Relaxed structures: P63/m Ca5P3O12F(0001) on R3m MoS2(0001)

1 cell of Ca5P3O12F(0001) on 9 of MoS2(0001), with [2-1-10] along [1-210]; the film is strained by +2.3% and +2.3% in the plane and −1.4% along its normal. The learned potential PET-MAD placed the film on the substrate, for up to three pairs of terminations. DFT then relaxed up to 6 Å on each side of the interface, with the rest of the substrate held and the rest of the film rigid, and the same atoms of each slab alone.

The interface (30 Ca, 6 F, 36 Mo, 72 O, 18 P and 72 S atoms), relaxed in r2SCAN+rVV10:
234
Lattice="9.5327 0 0 -4.7663 8.2555 0 0 0 57.6" pbc="T T F"
S 1.587 0.926 6.939
S 4.764 0.926 6.939
S 7.942 0.926 6.939
S -0.002 3.678 6.939
S 3.175 3.678 6.939
S 6.353 3.678 6.939
S -1.591 6.43 6.939
S 1.587 6.43 6.939
S 4.764 6.43 6.939
Mo -0.002 0.009 8.493
Mo 3.175 0.009 8.493
Mo 6.353 0.009 8.493
Mo -1.591 2.76 8.493
Mo 1.586 2.76 8.493
Mo 4.764 2.76 8.493
Mo -3.18 5.512 8.493
Mo -0.002 5.512 8.493
Mo 3.175 5.512 8.493
S 1.587 0.927 10.047
S 4.764 0.927 10.047
S 7.942 0.927 10.047
S -0.002 3.679 10.047
S 3.176 3.679 10.047
S 6.353 3.679 10.047
S -1.591 6.431 10.047
S 1.587 6.431 10.047
S 4.764 6.431 10.047
S 0 0 13.082
S 3.178 0 13.082
S 6.355 0 13.082
S -1.589 2.752 13.082
S 1.589 2.752 13.082
S 4.766 2.752 13.082
S -3.178 5.504 13.082
S 0 5.504 13.082
S 3.178 5.504 13.082
Mo 0 1.835 14.636
Mo 3.178 1.835 14.636
Mo 6.355 1.835 14.636
Mo -1.589 4.586 14.636
Mo 1.589 4.586 14.636
Mo 4.766 4.586 14.636
Mo -3.178 7.338 14.636
Mo 0 7.338 14.636
Mo 3.178 7.338 14.636
S 0 0 16.191
S 3.178 0 16.191
S 6.355 0 16.191
S -1.589 2.752 16.191
S 1.589 2.752 16.191
S 4.766 2.752 16.191
S -3.178 5.504 16.191
S 0 5.504 16.191
S 3.178 5.504 16.191
S 0 1.835 19.285
S 3.178 1.835 19.285
S 6.355 1.835 19.285
S -1.589 4.586 19.285
S 1.589 4.586 19.285
S 4.766 4.586 19.285
S -3.178 7.338 19.285
S 0 7.338 19.285
S 3.178 7.338 19.285
Mo 1.589 0.917 20.839
Mo 4.766 0.917 20.839
Mo 7.944 0.917 20.839
Mo 0 3.669 20.839
Mo 3.178 3.669 20.839
Mo 6.355 3.669 20.839
Mo -1.589 6.421 20.839
Mo 1.589 6.421 20.839
Mo 4.766 6.421 20.839
S 0 1.835 22.394
S 3.178 1.835 22.394
S 6.355 1.835 22.394
S -1.589 4.586 22.394
S 1.589 4.586 22.394
S 4.766 4.586 22.394
S -3.178 7.338 22.394
S 0 7.338 22.394
S 3.178 7.338 22.394
S 4.697 0.893 25.433
S 3.102 3.662 25.436
S 6.294 3.655 25.427
S -1.656 6.408 25.449
S 1.52 0.899 25.456
S 7.884 0.903 25.454
S -0.066 3.654 25.453
S 1.522 6.406 25.452
S 4.69 6.413 25.454
Mo 1.53 2.735 27.001
Mo 4.698 2.737 26.969
Mo 7.868 2.738 27.002
Mo -0.068 5.489 27
Mo 3.109 5.484 27.009
Mo 6.278 5.481 26.989
Mo -1.653 8.246 27.006
Mo 1.519 8.249 26.995
Mo 4.699 8.242 27.017
S 4.704 0.923 28.544
S 3.129 3.641 28.547
S 6.263 3.648 28.534
S -1.679 6.404 28.541
S 1.53 0.905 28.57
S 7.869 0.909 28.567
S -0.065 3.641 28.552
S 1.523 6.422 28.555
S 4.698 6.397 28.567
Ca -0.236 5.46 31.004
O -2.092 3.708 31.198
O 2.188 4.742 31.191
O -0.853 7.971 31.193
O 1.647 0.222 32.314
O 8.102 1.487 32.328
F 4.514 2.721 32.298
O 3.783 6.439 32.303
P -1.452 3.014 32.42
P 2.475 5.654 32.407
P -1.782 7.741 32.405
Ca 5.707 0.709 32.486
Ca 2.171 2.681 32.488
O -0.026 3.637 32.547
Ca 5.656 4.765 32.485
O -1.95 6.192 32.518
O 1.222 6.579 32.535
O 7.268 3.468 33.661
O 2.499 4.732 33.653
O -0.996 8.208 33.658
Ca 4.513 8.219 33.833
Ca -0.266 5.478 34.202
O 6.516 0.605 34.574
O 1.656 2.025 34.57
O 5.331 5.54 34.569
O -0.518 1.678 35.748
O 3.15 7.153 35.743
Ca 3.317 0.713 35.804
P 0.817 2.456 35.789
F 4.502 2.723 35.796
Ca 6.836 2.697 35.807
O 0.565 3.974 35.808
Ca 3.357 4.755 35.804
O -1.974 5.51 35.814
P -3.416 6.047 35.793
O 0.622 6.937 35.816
O -3.423 7.593 35.755
P 1.807 7.918 35.791
O 6.556 0.597 37.02
O 1.638 2.008 37.018
O 5.317 5.558 37.019
Ca -0.264 5.472 37.469
Ca 4.502 8.226 37.492
O 7.364 3.436 37.946
O 2.452 4.843 37.943
O -1.077 8.146 37.946
O 1.459 0.016 39.172
Ca 5.675 0.705 39.172
O 8.366 1.44 39.173
Ca 2.174 2.715 39.172
F 4.504 2.722 39.174
P -1.362 2.967 39.174
O 0 3.712 39.171
Ca 5.66 4.745 39.174
P 2.456 5.775 39.171
O -1.921 6.127 39.169
O 1.13 6.581 39.173
O 3.68 6.709 39.171
P -1.886 7.678 39.172
O 7.367 3.437 40.403
O 2.455 4.844 40.4
O -1.078 8.138 40.401
Ca -0.264 5.474 40.874
Ca 4.503 8.225 40.852
O 6.549 0.602 41.329
O 1.64 2.006 41.327
O 5.314 5.561 41.327
Ca 3.342 0.7 42.555
O -0.528 1.732 42.554
P 0.834 2.477 42.554
F 4.502 2.722 42.557
Ca 6.833 2.729 42.557
O 0.64 4.004 42.554
Ca 3.332 4.736 42.554
O -1.988 5.427 42.553
P -3.409 6.022 42.556
O 0.557 6.99 42.557
O 3.109 7.117 42.553
O -3.374 7.573 42.557
P 1.782 7.923 42.556
O 6.556 0.597 43.786
O 1.638 2.008 43.784
O 5.317 5.558 43.785
Ca -0.264 5.472 44.235
Ca 4.502 8.226 44.258
O 7.364 3.436 44.712
O 2.452 4.843 44.708
O -1.077 8.146 44.711
Ca 5.655 0.693 45.932
O 8.431 1.468 45.916
Ca 2.175 2.735 45.93
F 4.506 2.719 45.926
P -1.347 2.988 45.939
Ca 5.679 4.732 45.933
P 2.432 5.778 45.937
O 3.622 6.755 45.91
P -1.876 7.656 45.937
O -3.316 8.201 45.911
O -0.008 3.76 45.981
O -1.875 6.111 45.978
O 1.092 6.547 45.986
O 7.348 3.417 47.158
O 2.49 4.835 47.153
O -1.089 8.168 47.156
Ca 4.505 8.225 47.511
Ca -0.269 5.473 47.918
O 6.498 0.727 48.098
O 1.761 1.983 48.089
O 5.233 5.465 48.093
Ca 3.367 0.684 49.24
O -0.497 1.806 49.168
Ca 6.833 2.762 49.242
Ca 3.298 4.728 49.241
O 3.03 7.115 49.164
O -3.328 7.512 49.174
P 0.931 2.422 49.325
P 6.024 5.967 49.331
P 1.78 8.04 49.33
F 4.499 2.726 49.423
O 0.914 3.949 49.418
O -2.178 5.22 49.427
O 0.471 7.254 49.425
O 6.861 0.667 50.563
O 1.542 1.711 50.558
O 5.098 5.797 50.562
Ca 4.5 8.232 50.69

The strained slab of P63/m Ca5P3O12F(0001) alone (30 Ca, 6 F, 72 O and 18 P atoms), relaxed in r2SCAN+rVV10:
126
Lattice="9.5327 0 0 -4.7663 8.2555 0 0 0 33.6" pbc="T T F"
Ca -0.294 5.473 6.97
O -2.1 3.742 7.106
O 2.107 4.773 7.105
O -0.888 7.902 7.106
O 1.623 0.223 8.238
O 8.062 1.501 8.24
F 4.472 2.72 8.24
O 3.736 6.438 8.238
P -1.496 3.027 8.336
P 2.426 5.655 8.335
P -1.811 7.736 8.335
Ca 5.675 0.713 8.42
Ca 2.132 2.683 8.419
Ca 5.609 4.765 8.42
O -0.07 3.647 8.5
O -1.989 6.191 8.498
O 1.177 6.58 8.5
O 7.202 3.459 9.571
O 2.469 4.716 9.57
O -1.02 8.24 9.571
Ca 4.475 8.225 9.754
Ca -0.294 5.474 10.149
O 6.493 0.606 10.508
O 1.626 2.025 10.505
O 5.294 5.533 10.506
Ca 3.288 0.711 11.734
O -0.549 1.682 11.683
P 0.789 2.456 11.724
F 4.472 2.721 11.738
Ca 6.805 2.701 11.735
O 0.541 3.975 11.747
Ca 3.324 4.752 11.733
O -2.008 5.5 11.749
P -3.448 6.043 11.726
O 3.117 7.149 11.68
O -3.45 7.589 11.684
P 1.778 7.92 11.726
O 0.587 6.944 11.75
O 6.526 0.596 12.956
O 1.608 2.007 12.953
O 5.287 5.558 12.954
Ca -0.293 5.471 13.405
Ca 4.472 8.226 13.427
O 7.335 3.435 13.881
O 2.422 4.843 13.878
O -1.106 8.145 13.881
O 1.429 0.015 15.108
Ca 5.645 0.705 15.108
O 8.336 1.439 15.109
Ca 2.144 2.714 15.108
F 4.474 2.721 15.11
P -1.392 2.967 15.109
O -0.03 3.711 15.107
Ca 5.63 4.744 15.109
P 2.426 5.774 15.107
O -1.951 6.126 15.105
O 1.1 6.58 15.108
O 3.65 6.709 15.106
P -1.916 7.678 15.107
O 7.337 3.436 16.339
O 2.425 4.843 16.336
O -1.108 8.137 16.337
Ca -0.294 5.473 16.81
Ca 4.473 8.224 16.788
O 6.519 0.601 17.265
O 1.61 2.005 17.262
O 5.285 5.561 17.262
Ca 3.312 0.699 18.491
O -0.557 1.731 18.489
P 0.804 2.476 18.49
F 4.473 2.721 18.493
Ca 6.803 2.728 18.493
O 0.61 4.004 18.49
Ca 3.302 4.735 18.49
O -2.018 5.427 18.489
P -3.438 6.021 18.491
O 0.527 6.989 18.492
O 3.079 7.116 18.488
O -3.404 7.573 18.492
P 1.752 7.923 18.491
O 6.526 0.596 19.722
O 1.608 2.007 19.719
O 5.287 5.558 19.72
Ca -0.293 5.471 20.17
Ca 4.472 8.226 20.193
O 7.335 3.435 20.647
O 2.422 4.843 20.644
O -1.106 8.145 20.647
O 3.592 6.754 21.846
O -3.346 8.2 21.847
Ca 5.625 0.692 21.868
O 8.401 1.468 21.851
Ca 2.145 2.735 21.865
F 4.476 2.719 21.861
P -1.377 2.988 21.875
O -0.038 3.76 21.917
Ca 5.65 4.731 21.869
P 2.402 5.777 21.872
O -1.905 6.11 21.914
O 1.062 6.546 21.922
P -1.906 7.655 21.873
O 7.318 3.417 23.094
O 2.46 4.835 23.088
O -1.118 8.168 23.092
Ca 4.475 8.224 23.447
Ca -0.299 5.472 23.853
O 6.468 0.726 24.033
O 1.731 1.983 24.024
O 5.204 5.465 24.029
O -0.527 1.806 25.104
O 3 7.114 25.099
O -3.358 7.512 25.109
Ca 3.337 0.684 25.175
Ca 6.803 2.762 25.178
Ca 3.268 4.728 25.176
P 0.902 2.421 25.261
P 5.994 5.967 25.267
P 1.751 8.039 25.265
F 4.47 2.726 25.359
O 0.884 3.949 25.353
O -2.208 5.22 25.363
O 0.442 7.254 25.361
O 6.831 0.666 26.499
O 1.513 1.71 26.493
O 5.068 5.796 26.498
Ca 4.47 8.231 26.625
